Relaxed structures: La2GeBr2

Shear strain was applied to La2GeBr2 between [1-100] and [11-20]. The strain is the decrease of the right angle between them, in hundredths of a radian. Indices refer to the conventional cell of the ordered crystal (P-3m1). Only the atoms relaxed in the strained cells.

La2GeBr2 (P-3m1), relaxed in HSE06+D3 (VASP):
{"group": "P-3m1", "cell": {"a": 4.409, "c": 10.094}, "sites": [["Br", "2d", "1/3", "2/3", 0.6585], ["Ge", "1a", 0, 0, 0], ["La", "2d", "1/3", "2/3", 0.1678]]}

La2GeBr2 (P-3m1), +1.12% shear strain between [1-100] and [11-20], relaxed in HSE06+D3 (VASP):
{"group": "P-1", "cell": {"a": 4.389, "b": 4.41, "c": 10.067, "alpha": 90.0, "beta": 90.0, "gamma": 119.52}, "sites": [["Br", "2i", 0.3331, 0.6701, 0.3423], ["Ge", "1a", 0, 0, 0], ["La", "2i", 0.3336, 0.6658, 0.8315]]}

La2GeBr2 (P-3m1), +1.12% shear strain between [1-100] and [11-20], relaxed in rev-vdW-DF2 (VASP):
{"group": "P-1", "cell": {"a": 4.383, "b": 4.404, "c": 9.852, "alpha": 90.0, "beta": 90.0, "gamma": 119.52}, "sites": [["Br", "2i", 0.3333, 0.6702, 0.3506], ["Ge", "1a", 0, 0, 0], ["La", "2i", 0.3334, 0.6655, 0.8273]]}

La2GeBr2 (P-3m1), +1.12% shear strain between [1-100] and [11-20], relaxed in r2SCAN+D3(BJ) (VASP):
{"group": "P-1", "cell": {"a": 4.393, "b": 4.414, "c": 9.862, "alpha": 90.0, "beta": 90.0, "gamma": 119.52}, "sites": [["Br", "2i", 0.3332, 0.6702, 0.3499], ["Ge", "1a", 0, 0, 0], ["La", "2i", 0.3334, 0.6655, 0.8277]]}

La2GeBr2 (P-3m1), +2.25% shear strain between [1-100] and [11-20], relaxed in HSE06+D3 (VASP):
{"group": "P-1", "cell": {"a": 4.367, "b": 4.41, "c": 10.067, "alpha": 90.0, "beta": 90.0, "gamma": 119.03}, "sites": [["Br", "2i", 0.3333, 0.6736, 0.3424], ["Ge", "1a", 0, 0, 0], ["La", "2i", 0.3331, 0.6641, 0.8315]]}

La2GeBr2 (P-3m1), +2.25% shear strain between [1-100] and [11-20], relaxed in rev-vdW-DF2 (VASP):
{"group": "P-1", "cell": {"a": 4.361, "b": 4.404, "c": 9.852, "alpha": 90.0, "beta": 90.0, "gamma": 119.03}, "sites": [["Br", "2i", 0.3331, 0.6737, 0.3507], ["Ge", "1a", 0, 0, 0], ["La", "2i", 0.3335, 0.6644, 0.8272]]}

La2GeBr2 (P-3m1), +2.25% shear strain between [1-100] and [11-20], relaxed in r2SCAN+D3(BJ) (VASP):
{"group": "P-1", "cell": {"a": 4.371, "b": 4.415, "c": 9.862, "alpha": 90.0, "beta": 90.0, "gamma": 119.03}, "sites": [["Br", "2i", 0.333, 0.6737, 0.3499], ["Ge", "1a", 0, 0, 0], ["La", "2i", 0.3336, 0.6643, 0.8277]]}

La2GeBr2 (P-3m1), +3.38% shear strain between [1-100] and [11-20], relaxed in HSE06+D3 (VASP):
{"group": "P-1", "cell": {"a": 4.346, "b": 4.411, "c": 10.067, "alpha": 90.0, "beta": 90.0, "gamma": 118.54}, "sites": [["Br", "2i", 0.3326, 0.6769, 0.3424], ["Ge", "1a", 0, 0, 0], ["La", "2i", 0.3337, 0.6631, 0.8315]]}

La2GeBr2 (P-3m1), +3.38% shear strain between [1-100] and [11-20], relaxed in rev-vdW-DF2 (VASP):
{"group": "P-1", "cell": {"a": 4.34, "b": 4.405, "c": 9.852, "alpha": 90.0, "beta": 90.0, "gamma": 118.54}, "sites": [["Br", "2i", 0.3328, 0.6778, 0.3507], ["Ge", "1a", 0, 0, 0], ["La", "2i", 0.3336, 0.6628, 0.8272]]}

La2GeBr2 (P-3m1), +3.38% shear strain between [1-100] and [11-20], relaxed in r2SCAN+D3(BJ) (VASP):
{"group": "P-1", "cell": {"a": 4.35, "b": 4.415, "c": 9.862, "alpha": 90.0, "beta": 90.0, "gamma": 118.54}, "sites": [["Br", "2i", 0.3328, 0.6772, 0.35], ["Ge", "1a", 0, 0, 0], ["La", "2i", 0.3336, 0.6632, 0.8277]]}
